Relaxed surfaces of RbGa10Co14Fe6 (P-4m2)

Miller indices refer to the conventional cell with roughly a = 4.0 Å, c = 26.0 Å. A slab's termination, or an adsorbate's site, needn't be the most stable one. Unless it was free, the lattice is the bulk crystal's, which may come from another functional.

A (113) slab (56 Co, 24 Fe, 40 Ga and 4 Rb atoms, net moment 152.4 μB), relaxed in r2SCAN with the first 52 atoms held:
124
Lattice="5.6848 0 0 2.8424 27.4403 0 0 0 26.7066" pbc="T T F"
Co 2.842 14.202 11.531
Co 5.685 14.201 11.531
Fe 4.264 18.676 11.499
Ga 7.106 18.657 11.492
Ga 4.264 0.722 11.61
Ga 1.421 0.78 11.629
Co 2.842 5.249 11.594
Co 5.685 5.247 11.594
Ga 1.421 9.724 11.562
Fe 4.264 9.727 11.563
Rb 5.685 24.79 12.002
Fe 1.421 12.414 12.442
Ga 4.264 12.416 12.443
Co 2.842 16.894 12.411
Co 5.685 16.892 12.411
Ga 4.264 21.361 12.376
Ga 7.106 21.419 12.395
Fe 1.421 3.465 12.506
Ga 4.264 3.484 12.512
Co 2.842 7.939 12.474
Co 5.685 7.939 12.474
Fe 4.264 15.1 13.32
Ga 7.106 15.105 13.321
Co 2.842 19.601 13.296
Co 5.685 19.59 13.293
Co 2.842 1.656 13.41
Co 5.685 1.668 13.414
Ga 1.421 6.153 13.385
Fe 4.264 6.158 13.387
Co 2.842 10.629 13.353
Co 5.685 10.629 13.353
Co 2.842 13.318 14.233
Co 5.685 13.318 14.233
Ga 4.264 17.774 14.194
Fe 7.106 17.793 14.2
Co 2.842 4.364 14.295
Co 5.685 4.365 14.296
Fe 1.421 8.844 14.265
Ga 4.264 8.841 14.264
Ga 4.264 27.279 14.311
Ga 7.106 27.337 14.33
Rb 2.842 23.907 14.704
Ga 1.421 11.533 15.144
Fe 4.264 11.53 15.143
Co 2.842 16.009 15.112
Co 5.685 16.011 15.113
Ga 4.264 20.536 15.097
Ga 7.106 20.477 15.078
Ga 1.421 2.6 15.214
Fe 4.264 2.582 15.208
Co 2.842 7.056 15.176
Co 5.685 7.056 15.176
Co 2.904 3.928 7.925
Co 5.623 3.938 7.915
Ga 1.42 7.915 7.997
Fe 4.269 7.953 8.08
Co 5.626 12.591 8.057
Ga 1.423 2.006 8.612
Rb 2.849 25.928 8.615
Ga 4.266 2.016 8.675
Co 2.867 6.127 8.824
Co 5.657 6.134 8.836
Ga 4.23 10.696 8.759
Ga 4.256 19.49 8.813
Fe 1.381 10.688 8.921
Co 5.797 15.065 8.855
Co 2.768 15.354 8.85
Fe 7.101 19.47 8.93
Co 5.673 17.677 9.608
Ga 7.11 22.245 9.573
Co 2.856 8.88 9.708
Co 5.677 8.872 9.721
Ga 1.537 13.315 9.684
Co 2.846 17.698 9.663
Ga 4.222 22.405 9.734
Fe 4.254 13.356 9.752
Ga 1.419 4.398 9.857
Fe 4.264 4.377 9.878
Co 2.837 20.467 10.549
Co 5.68 20.491 10.544
Co 2.84 11.51 10.632
Co 5.688 11.535 10.625
Ga 4.283 15.97 10.64
Co 2.838 2.522 10.663
Co 5.689 2.52 10.665
Fe 1.421 7.048 10.671
Ga 4.258 7.054 10.687
Fe 7.086 15.976 10.656
Ga 4.268 14.204 16.02
Fe 7.107 14.209 16.035
Co 2.838 18.733 16.043
Co 5.689 18.74 16.042
Fe 1.442 5.281 16.05
Ga 4.244 5.288 16.067
Co 2.839 9.722 16.082
Co 5.687 9.748 16.074
Co 2.843 0.79 16.163
Co 5.685 0.766 16.157
Fe 4.263 16.881 16.829
Ga 7.105 16.859 16.849
Co 5.682 3.56 17.041
Ga 1.304 7.943 17.022
Fe 4.273 7.901 16.955
Co 2.85 12.385 16.986
Co 5.671 12.378 16.999
Ga 7.072 26.292 16.974
Co 2.854 3.58 17.101
Ga 4.268 26.455 17.135
Fe 1.42 1.788 17.778
Fe 1.461 10.569 17.786
Ga 4.276 1.768 17.894
Co 5.76 5.902 17.855
Co 2.729 6.193 17.852
Ga 4.297 10.561 17.948
Co 2.871 15.127 17.873
Co 5.66 15.127 17.88
Ga 4.259 19.242 18.031
Ga 7.111 19.252 18.094
Rb 5.694 22.77 18.094
Co 2.901 8.666 18.65
Fe 4.257 13.304 18.626
Ga 1.424 13.343 18.709
Co 2.903 17.327 18.786
Co 5.621 17.324 18.786

A (112) slab (56 Co, 24 Fe, 40 Ga and 4 Rb atoms, net moment 153.4 μB), relaxed in r2SCAN with the first 48 atoms held:
124
Lattice="5.6848 0 0 0 26.6941 0 0 0 26.6432" pbc="T T F"
Ga 4.264 2.164 11.214
Co 0 9.372 11.33
Co 2.842 9.371 11.33
Fe 1.421 16.581 11.447
Ga 4.264 16.586 11.448
Ga 1.421 4.943 11.82
Fe 4.264 4.924 11.815
Co 0 12.136 11.933
Co 2.842 12.136 11.933
Rb 0 25.483 11.933
Ga 1.421 19.33 12.046
Fe 4.264 19.349 12.051
Fe 1.421 7.692 12.419
Ga 4.264 7.687 12.418
Co 0 14.901 12.536
Co 2.842 14.901 12.536
Ga 4.264 22.109 12.652
Ga 1.421 22.169 12.665
Co 0 3.216 12.898
Co 2.842 3.228 12.9
Ga 1.421 10.45 13.02
Fe 4.264 10.453 13.021
Co 0 17.667 13.138
Co 2.842 17.669 13.139
Co 0 5.999 13.504
Co 2.842 6.001 13.505
Fe 1.421 13.215 13.623
Ga 4.264 13.217 13.623
Co 0 20.44 13.743
Co 2.842 20.452 13.745
Ga 4.264 1.499 13.978
Ga 1.421 1.559 13.991
Co 0 8.766 14.108
Co 2.842 8.767 14.108
Ga 1.421 15.981 14.226
Fe 4.264 15.976 14.224
Fe 1.421 4.318 14.593
Ga 4.264 4.338 14.597
Co 0 11.531 14.71
Co 2.842 11.531 14.71
Rb 2.842 24.878 14.71
Fe 1.421 18.744 14.828
Ga 4.264 18.725 14.824
Ga 1.421 7.081 15.195
Fe 4.264 7.086 15.196
Co 0 14.296 15.313
Co 2.842 14.296 15.313
Ga 1.421 21.504 15.429
Co 0.078 7.474 7.938
Co 2.765 7.474 7.938
Ga 4.264 14.323 8.067
Fe 1.421 14.329 8.176
Rb 2.631 26.069 8.25
Ga 1.405 3.028 8.341
Ga 4.322 2.611 8.428
Co 3.027 10.047 8.526
Co 5.507 10.058 8.525
Co 0.256 21.838 8.65
Co 2.653 21.76 8.59
Fe 4.264 17.135 8.748
Ga 1.422 17.159 8.686
Ga 4.265 5.648 8.878
Co 0.013 12.612 9.049
Co 2.829 12.613 9.049
Fe 1.423 5.675 9.051
Ga 4.282 19.91 9.056
Fe 1.438 19.858 9.248
Fe 4.265 8.3 9.673
Ga 1.421 8.401 9.667
Co 2.851 15.478 9.696
Co 5.677 15.478 9.697
Co 2.882 3.899 10.039
Co 5.656 3.926 10.065
Ga 4.248 22.883 10.139
Ga 1.548 23.145 10.243
Fe 1.422 11.04 10.256
Ga 4.263 11.07 10.321
Co 2.874 18.242 10.301
Co 5.656 18.25 10.299
Co 0.001 6.621 10.707
Co 2.844 6.618 10.706
Ga 1.421 13.791 10.841
Fe 4.263 13.776 10.834
Co 2.837 20.914 10.896
Co 0.021 20.961 10.895
Ga 1.429 2.206 11.139
Ga 4.271 21.462 15.504
Co 2.863 2.707 15.748
Co 5.679 2.753 15.747
Fe 1.421 9.891 15.809
Ga 4.263 9.876 15.802
Co 0.002 17.05 15.937
Co 2.843 17.047 15.936
Co 0.032 5.426 16.342
Co 2.813 5.418 16.344
Ga 1.421 12.598 16.322
Ga 4.39 0.523 16.4
Fe 4.264 12.628 16.387
Ga 1.406 0.784 16.504
Co 2.813 19.742 16.578
Co 0.04 19.768 16.605
Co 0.008 8.19 16.947
Co 2.835 8.189 16.947
Ga 4.264 15.266 16.976
Fe 1.423 15.367 16.97
Fe 4.281 3.81 17.395
Ga 1.44 3.757 17.587
Co 2.855 11.055 17.595
Co 5.671 11.055 17.594
Fe 4.266 17.993 17.593
Ga 1.423 18.02 17.765
Fe 1.421 6.532 17.895
Co 3.099 1.829 17.993
Ga 4.264 6.509 17.958
Co 5.496 1.908 18.053
Co 0.185 13.621 18.117
Co 2.665 13.61 18.118
Ga 1.48 21.057 18.215
Ga 4.247 20.64 18.302
Rb 5.474 24.293 18.393
Fe 4.263 9.338 18.467
Ga 1.421 9.344 18.576
Co 2.921 16.194 18.706
Co 5.608 16.193 18.706
